Relaxed structures: amorphous Ge25As16Te59

A learned potential made each cell by melting and quenching, and set its density. DFT then relaxed only the atoms.

A cell of the glass (As12Ge20Te47), relaxed in r2SCAN-D3:
79
Lattice="13.8534 0 0 0 13.8534 0 0 0 13.8534" pbc="T T T"
Te 3.415 0.966 0.06
Te 0.735 1.34 0.474
As 4.433 10.735 0.548
Te 4.556 6.763 0.741
Te 6.971 13.591 0.95
Ge 1.863 7.568 1.147
Te 11.076 13.568 1.083
Te 8.975 9.977 1.192
Te 12.636 8.623 1.264
Te 8.941 6.214 1.458
As 2.432 10.365 1.965
Te 6.107 3.24 2.114
As 0.443 13.248 2.321
Ge 6.85 11.218 2.417
Ge 10.476 11.551 2.631
Ge 11.162 6.995 2.722
As 5.651 8.06 2.794
Ge 1.22 5.849 2.91
Te 10.022 2.186 3.008
Te 12.652 4.831 2.967
Te 2.903 12.799 3.074
Ge 7.951 0.593 3.219
Ge 7.586 5.043 3.342
As 12.456 10.335 3.489
Te 2.598 3.717 3.588
Ge 3.545 9.031 3.706
As 13.267 1.007 3.855
Te 5.901 1.705 4.407
As 5.786 6.286 4.504
Te 8.669 12.216 4.479
Te 11.183 8.541 4.845
Te 1.705 7.579 4.889
Te 9.186 3.904 5.008
Ge 1.169 2.167 5.127
Te 4.296 10.839 5.469
Te 12.835 13.025 5.643
Te 7.466 7.849 5.743
Te 2.904 0.681 6.34
Te 13.222 3.26 6.756
Ge 5.676 9.254 6.995
Te 1.313 10.338 7.238
Ge 12.572 0.888 7.586
Te 9.888 1.152 7.873
Te 6.254 4.442 7.906
Te 9.977 6.267 7.929
Te 12.883 9.078 8.155
Te 9.368 10.611 8.2
Te 0.38 6.589 8.517
Te 6.365 1.722 8.652
Te 2.416 4.032 8.656
As 6.806 10.655 8.657
Ge 2.865 1.395 8.904
Te 4.409 8.002 8.927
Ge 8.486 4.602 9.306
Ge 1.394 11.67 9.523
Ge 9.503 12.86 9.535
Ge 11.922 5.917 9.597
Te 0.392 0.381 9.663
As 6.875 8.444 9.766
Ge 9.42 2.39 10.29
Te 3.862 12.048 10.377
Te 12.064 3.427 10.549
As 4.167 4.476 10.561
Te 7.336 13.306 10.888
As 5.088 2.178 10.989
Te 0.102 9.978 11.035
Te 11.355 12.949 11.278
Te 11.277 7.596 11.431
Te 7.644 5.681 11.593
Te 6.839 9.329 12.277
Te 7.031 3.146 12.509
Te 1.375 6.643 12.47
Te 2.499 4.009 12.658
As 4.378 8.833 12.823
Ge 3.126 12.318 12.892
Te 0.585 11.794 13.086
Ge 9.255 12.403 13.141
Te 11.98 3.906 13.331
Ge 12.628 6.449 13.331

A cell of the glass (As14Ge20Te48), relaxed in r2SCAN-D3:
82
Lattice="14.0114 0 0 0 14.0114 0 0 0 14.0114" pbc="T T T"
Te 13.933 5.04 0.039
Ge 11.528 3.973 0.527
As 2.802 9.478 0.46
As 6.098 8.896 0.666
As 8.433 3.049 0.788
Te 10.534 12.515 0.832
As 6.547 1.546 1.522
As 2.86 7.343 1.623
Ge 2.587 1.56 1.723
Te 13.011 8.987 1.758
As 1.089 10.706 1.766
Te 12.376 1.693 1.902
Ge 0.426 6.775 1.884
Te 3.397 13.125 2.093
Te 4.591 3.183 2.241
Te 7.741 9.778 2.489
Te 10.621 6.157 2.592
Ge 8.541 4.532 2.737
Te 6.512 6.055 3.129
As 10.773 11.203 3.099
Te 0.628 2.415 3.236
Te 12.942 12.247 4.108
Ge 8.383 7.775 4.174
Te 3.555 9.752 4.258
Te 8.839 12.596 4.425
Te 0.252 6.139 4.455
Te 8.812 2.662 4.57
Ge 13.63 9.571 4.587
Ge 11.736 6.61 4.937
Te 5.604 0.55 5.298
As 11.315 2.941 5.359
Te 3.95 7.191 5.366
Te 11.184 9.038 5.708
Te 1.95 12.95 6.038
Ge 7.723 11.134 6.418
Ge 10.831 12.671 6.404
Te 7.124 8.653 6.523
Te 5.268 4.286 6.567
As 3.502 10.932 6.592
Ge 5.566 12.294 6.573
Ge 8.22 4.449 6.899
Ge 10.757 1.164 7.026
Te 11.246 5.039 6.989
Ge 2.471 7.267 7.519
Ge 5.748 1.66 7.738
Te 0.511 8.888 7.671
Te 1.63 4.836 7.951
Te 8.503 2.044 8.256
Te 8.954 12.102 8.502
Ge 1.194 13.095 8.535
Te 12.884 11.832 8.865
Te 0.793 1.604 9.049
Ge 5.393 5.205 9.013
Ge 12.168 1.511 9.07
Te 5.79 12.871 9.157
Te 4.212 7.601 9.559
Te 7.892 5.732 9.664
Te 3.095 12.125 10.022
Ge 13.648 8.101 10.118
Te 11.021 8.224 10.088
Te 11.367 3.662 10.33
Te 0.537 5.415 10.436
Te 7.561 9.585 10.654
Te 4.923 3.361 10.808
Te 11.807 13.528 10.775
As 7.53 3.622 11.283
Ge 2.514 6.937 11.571
Te 11.602 10.231 11.932
Te 8.334 13.956 12.005
Te 1.186 9.06 12.296
As 6.929 7.832 12.467
Ge 8.005 11.366 12.533
Te 12.238 2.263 12.583
Te 5.885 0.877 13.018
Te 2.193 1.527 13.161
Te 9.107 6.495 13.178
As 7.194 4.736 13.487
As 2.717 12.958 13.468
Te 3.684 5.857 13.629
As 9.749 10.226 13.863
Te 5.801 11.356 13.865
Te 0.202 12.287 13.857

A cell of the glass (As12Ge20Te46), relaxed in r2SCAN-D3:
78
Lattice="13.7866 0 0 0 13.7866 0 0 0 13.7866" pbc="T T T"
Ge 1.085 1.182 0.034
Te 6.198 1.993 0.555
Te 1.832 8.164 0.58
Ge 12.983 7.715 0.744
Te 5.147 6.057 1.075
Te 5.193 10.791 1.149
Te 12.518 1.539 1.297
Te 12.704 5.23 1.522
As 12.349 12.542 1.649
Te 9.129 6.425 1.682
Te 2.237 13.36 1.725
Te 8 8.85 2.513
Te 12.045 9.129 2.716
As 1.032 5.941 2.858
Ge 6.293 2.805 3.034
Te 10.101 12.899 2.951
As 4.994 4.946 3.437
Te 8.845 2.706 3.684
Te 2.221 2.257 3.913
Ge 9.016 5.273 4.012
Ge 0.142 7.95 4.082
Te 7.025 12.645 4.09
Te 2.332 9.339 4.2
Te 5.14 0.842 4.398
Ge 0.815 4.312 4.67
Ge 6.832 6.035 4.729
As 7.254 8.46 5.003
Te 12.362 2.877 5.061
Ge 10.936 0.083 5.356
Te 12.686 11.906 5.608
As 10.546 5.842 5.847
Te 9.637 8.29 6.171
Ge 2.248 1.577 6.489
Te 2.402 5.314 6.52
Te 8.531 12.887 6.527
Te 13.345 7.854 6.641
Ge 7.57 1.782 6.715
As 1.713 9.531 6.79
Te 2.618 12.804 6.957
Te 6.559 4.996 7.086
As 5.273 12.76 7.398
Te 13.575 2.207 7.483
Te 3.974 8.424 7.452
Ge 9.132 4.93 7.726
As 3.774 3.072 7.77
Te 9.663 2.421 8.264
Te 13.12 12.342 8.277
Ge 0.482 4.817 8.403
Te 7.299 9.483 8.493
Te 5.666 1.126 8.816
Te 11.342 10.235 9.295
Ge 5.601 11.265 9.374
Te 10.184 12.895 9.601
Te 2.163 3.087 9.834
Ge 3.846 9.583 9.803
Ge 9.242 6.069 9.983
Ge 12.57 7.348 10.145
Ge 9.153 8.684 10.25
As 1.382 9.629 10.178
Te 1.417 7.071 10.557
Te 11.522 4.989 10.774
Te 5.397 4.273 11.011
As 8.219 13.71 11.223
As 6.222 12.289 11.5
Te 3.625 13.477 11.521
Te 4.917 8.077 11.603
Te 0.709 13.71 11.591
Te 8.095 4.523 11.77
Te 11.911 8.648 12.42
Ge 6.227 10.065 12.652
Te 1.163 10.417 12.846
Te 8.593 9.142 12.851
Te 10.58 2.17 13.159
Te 11.15 12.057 13.184
Ge 4.656 3.87 13.498
As 9.163 13.69 13.545
Ge 3.269 11.93 13.625
Te 2.038 3.631 13.744

A cell of the glass (As12Ge20Te47), relaxed in r2SCAN-D3:
79
Lattice="13.8534 0 0 0 13.8534 0 0 0 13.8534" pbc="T T T"
Te 3.179 7.113 0.039
Ge 4.29 11.949 0.084
Ge 4.055 1.592 0.187
Ge 7.807 11.261 0.242
Te 2.167 13.476 0.284
Te 6.404 3.593 0.437
Te 12.944 6.639 0.716
Ge 10.993 11.947 0.916
Te 13.427 10.968 1.093
Te 11.73 0.605 1.41
Te 10.413 3.974 1.41
Te 2.964 3.719 1.649
As 10.47 6.587 1.559
Te 4.727 10.528 2.236
As 0.669 2.606 2.301
Ge 13.233 8.679 2.295
Te 9.132 11.189 2.54
Te 5.437 6.779 3.045
Ge 2.269 11.012 3.179
Ge 7.85 4.353 3.381
Te 1.673 8.273 3.61
As 1.731 0.79 3.666
Te 5.348 0.932 3.759
Te 8.009 1.668 3.965
Ge 4.122 3.213 4.069
Te 11.373 8.444 4.091
As 0.402 3.905 4.411
Te 13.424 13.714 4.754
As 5.715 4.892 4.854
As 5.557 8.714 4.862
Te 12.159 2.447 5.064
Te 10.064 4.955 5.121
As 2.187 2.511 5.453
Te 7.961 7.88 5.542
Te 12.497 10.326 5.748
Te 3.178 11.79 5.654
Ge 0.639 8.684 6.015
Te 6.43 11.78 6.203
Te 9.234 11.813 6.253
Te 4.239 7.104 6.545
Te 8.575 1.674 7.128
Te 13.485 6.586 7.212
As 8.909 4.334 7.336
Ge 2.134 10.124 7.318
Te 4.793 3.153 8.031
Te 2.481 4.755 8.159
Te 8.125 8.451 8.255
Ge 6.163 10.172 8.305
Te 2.118 0.019 8.469
As 3.908 8.885 8.466
Te 0.219 2.011 8.702
Te 11.103 4.166 8.858
Te 0.56 11.409 8.925
Te 9.67 11.9 9.016
As 11.574 13.812 8.975
Ge 10.005 1.854 9.344
Te 13.279 8.202 9.43
Te 5.815 13.837 9.533
Ge 3.123 6.805 9.808
Ge 5.829 3.34 10.512
As 6.395 11.459 10.491
Te 5.543 6.145 10.619
Ge 3.526 13.824 10.965
Ge 0.697 1.578 11.3
Te 12.581 13.246 11.34
Te 4.105 10.645 11.526
Te 3.419 2.782 11.623
Te 9.224 5.79 11.556
Te 1.348 7.25 11.651
Te 9.044 1.55 11.942
Te 10.618 9.339 11.977
Te 12.88 3.516 12.234
As 9.764 11.694 12.596
Ge 11.573 1.376 12.801
Ge 8.74 3.884 13.231
Ge 5.579 6.258 13.328
Ge 9.25 7.624 13.411
Te 6.9 8.69 13.813
Te 6.381 13.538 13.83

A cell of the glass (As14Ge20Te48), relaxed in r2SCAN-D3:
82
Lattice="14.0114 0 0 0 14.0114 0 0 0 14.0114" pbc="T T T"
Te 9.281 2.741 0.339
Ge 5.331 12.885 0.544
Ge 5.129 2.853 0.649
As 8.836 5.278 0.802
Ge 13.047 11.982 0.91
Te 4.594 10.453 1.09
Te 10.985 6.758 1.215
Te 3.615 0.796 1.313
As 4.328 5.121 1.457
Ge 12.949 5.168 1.601
Te 7.808 12.612 1.572
Te 0.262 1.751 1.824
Te 1.469 8.274 1.795
Te 7.203 2.279 2.111
Te 11.168 10.908 2.34
Te 1.213 12.221 2.362
As 12.168 3.075 2.565
Te 6.478 6.216 2.652
Ge 6.68 10.407 2.813
Ge 0.263 6.425 3.203
Ge 13.36 10.11 3.857
Te 10.616 0.509 4.031
Te 2.158 4.778 3.961
Te 4.757 7.872 4.038
Ge 13.888 13.926 4.044
Ge 8.549 12.796 4.309
Te 8.858 8.304 4.377
Te 9.181 4.366 4.688
As 12.583 3.777 4.934
Te 5.257 11.737 4.874
Te 12.864 7.583 5.047
Te 6.459 0.195 5.166
Te 2.135 0.839 5.388
Ge 0.911 3.133 5.532
Te 2.351 9.462 5.588
As 5.152 4.417 5.8
As 10.75 2.355 5.851
As 10.163 6.69 5.912
Te 12.841 11.716 6.01
Ge 8.734 10.346 6.281
As 4.965 6.858 6.479
As 7.417 3.978 6.682
As 2.475 7.092 6.846
Ge 0.772 10.61 7.344
Te 6.161 10.194 7.375
Te 8.172 6.281 7.905
Ge 4.31 3.692 8.037
Te 1.6 3.912 8.056
Ge 1.593 1.103 8.279
Te 12.057 4.592 8.304
Te 10.216 9.081 8.267
Te 2.659 12.152 8.396
Te 5.121 1.248 8.636
Te 8.058 12.671 8.739
Te 12.834 1.294 8.783
Te 13.902 8.783 9.018
As 9.593 4.413 9.185
Te 2.497 7.936 9.364
Te 5.314 5.502 9.683
Te 12.948 12.589 9.829
Ge 8.64 10.403 9.953
Te 6.454 9.059 10.146
Te 9.453 0.524 10.349
Ge 1.456 12.778 10.666
Ge 13.395 4.816 10.827
Ge 4.527 1.14 11.229
Ge 10.128 5.514 11.296
Te 1.882 1.318 11.354
Te 12.123 7.132 11.449
As 3.823 4.491 11.644
Ge 11.045 13.043 11.773
Te 5.433 12.799 11.903
Te 11.398 3.364 12.046
Te 9.856 10.755 12.211
As 5.731 3.063 12.259
Te 7.975 6.311 12.539
Te 2.147 11.124 12.54
Te 13.549 10.348 12.923
Te 4.304 6.561 13.255
As 1.52 7.191 13.426
Te 12.405 0.269 13.801
Te 0.851 4.704 13.837

A cell of the glass (As12Ge20Te47), relaxed in r2SCAN-D3:
79
Lattice="13.8534 0 0 0 13.8534 0 0 0 13.8534" pbc="T T T"
Te 10.764 6.568 0.033
Te 9.327 10.292 0.217
Te 9.675 0.543 0.325
Te 6.145 2.711 0.405
As 3.688 9.041 0.631
As 11.311 8.904 1.194
As 10.767 12.231 1.345
As 8.721 5.454 1.368
Te 1.179 9.97 1.4
Te 3.335 2.158 1.841
Te 1.365 5.791 1.816
As 7.148 7.372 1.753
Te 5.082 5.858 2.202
As 8.577 1.287 2.693
Te 11.655 3.328 2.691
Ge 12.391 5.942 2.734
Ge 2.927 13.436 2.695
Te 4.652 10.012 2.823
Te 6.646 13.304 2.793
As 0.932 8.087 3.233
Te 0.27 13.666 3.23
Ge 0.331 2.483 3.516
Te 9.765 7.547 4.002
Te 10.402 0.041 4.138
Ge 4.162 2.701 4.254
Ge 3.158 8.487 4.391
Te 6.745 3.491 4.6
Ge 4.716 6.478 4.853
Te 2.681 4.695 4.99
Ge 7.584 6.258 5.107
Te 12.369 10.323 5.314
Ge 6.207 13.558 5.373
Te 13.447 6.142 5.545
Te 3.692 0.482 5.62
Ge 11.545 7.913 5.837
Te 13.391 2.265 6.124
Te 2.808 10.444 6.133
Ge 7.446 1.61 6.321
As 11.676 4.183 6.326
Te 8.968 11.243 6.393
Te 10.046 1.396 6.581
As 6.377 11.581 6.838
Ge 0.388 10.5 7.162
Te 0.312 13.094 7.517
Te 8.273 5.895 7.603
Ge 10.247 7.522 7.909
Te 4.737 5.122 8.495
Ge 9.457 9.765 8.489
Te 6.652 1.787 8.84
Ge 3.76 2.557 8.753
Ge 12.136 4.314 8.804
Ge 6.241 12.98 8.908
Te 2.553 6.716 9.041
Te 13.609 8.81 8.969
Te 0.742 3.788 9.649
Te 3.715 12.954 9.57
Te 7.219 9.499 9.776
Te 11.415 10.706 9.908
Te 11.299 6.474 10.032
Te 10.893 2.403 10.09
Te 0.291 13.198 10.295
Te 9.669 12.859 10.746
Ge 13.355 1.786 10.797
As 7.287 11.891 10.873
Te 3.325 9.713 10.956
Te 3.326 2.835 11.465
Ge 2.968 7.191 11.678
Ge 3.999 0.377 11.855
Te 5.201 5.898 12.271
Te 6.442 0.315 12.863
Te 8.137 4.293 12.942
Te 0.703 6.413 12.992
As 4.327 10.94 13.046
Te 6.599 8.122 13.135
Te 13.772 1.798 13.385
As 13.133 9.582 13.365
Te 12.741 12.181 13.499
Te 2.491 12.832 13.54
Ge 11.398 2.938 13.843
